Relaxed surfaces of V2NiCl6 (C2/m)

Miller indices refer to the conventional cell with roughly a = 12.4 Å, b = 7.1 Å, c = 18.2 Å, beta = 90.1°. A slab's termination, or an adsorbate's site, needn't be the most stable one. Unless it was free, the lattice is the bulk crystal's, which may come from another functional.

A (001) slab (48 Cl, 8 Ni and 16 V atoms), relaxed in r2SCAN+U with the first 24 atoms held:
72
Lattice="7.1574 0 0 0.0283 12.3944 0 0 0 29.4319" pbc="T T F"
Cl 5.465 0.994 13.317
Cl 0.03 4.134 13.293
Cl 3.625 4.187 13.33
Cl 1.901 7.191 13.317
Cl 3.623 10.331 13.293
Cl 0.06 10.385 13.33
Cl 1.803 1.023 13.351
Cl 5.396 7.221 13.351
Ni 0.056 0.001 14.69
V 3.643 0 14.69
V 1.82 3.124 14.697
V 5.399 3.075 14.685
V 0.078 6.197 14.69
Ni 3.648 6.198 14.69
V 1.834 9.272 14.685
V 5.413 9.321 14.697
Cl 0.043 2.011 16.049
Cl 5.393 5.176 16.03
Cl 3.636 8.208 16.049
Cl 1.828 11.373 16.03
Cl 3.607 2.064 16.092
Cl 1.9 5.206 16.062
Cl 0.042 8.262 16.092
Cl 5.493 11.403 16.062
Cl 5.362 1.014 7.32
Cl 1.859 1.052 7.334
Cl 3.563 4.098 7.285
Cl 0.071 4.163 7.328
Cl 1.797 7.211 7.32
Cl 5.452 7.249 7.334
Cl 7.156 10.295 7.285
Cl 3.664 10.36 7.328
Ni 3.614 0.006 8.662
Ni 1.819 3.096 8.65
V 5.393 3.122 8.659
Ni 0.049 6.203 8.662
V 3.634 6.178 8.659
V 1.829 9.319 8.659
Ni 5.412 9.293 8.65
V 0.069 12.375 8.659
Cl 3.574 2.05 9.98
Cl 0.072 2.089 9.995
Cl 1.796 5.135 9.982
Cl 5.464 5.202 10.028
Cl 7.167 8.247 9.98
Cl 3.665 8.286 9.995
Cl 5.389 11.332 9.982
Cl 1.9 11.4 10.028
Cl 1.786 0.991 19.381
Cl 5.45 1.021 19.414
Cl 0.08 4.132 19.355
Cl 3.642 4.186 19.395
Cl 1.886 7.218 19.414
Cl 5.379 7.188 19.381
Cl 3.673 10.329 19.355
Cl 0.078 10.383 19.395
V 1.868 3.071 20.748
V 5.461 9.268 20.748
V 3.607 0.001 20.754
V 5.443 3.121 20.761
V 0.043 6.198 20.754
Ni 3.63 6.195 20.754
V 1.878 9.318 20.761
Ni 0.066 12.393 20.754
Cl 0.062 2.009 22.112
Cl 1.883 5.173 22.093
Cl 5.378 5.203 22.126
Cl 3.655 8.206 22.112
Cl 1.813 11.4 22.126
Cl 5.475 11.37 22.093
Cl 3.656 2.062 22.157
Cl 0.091 8.259 22.157
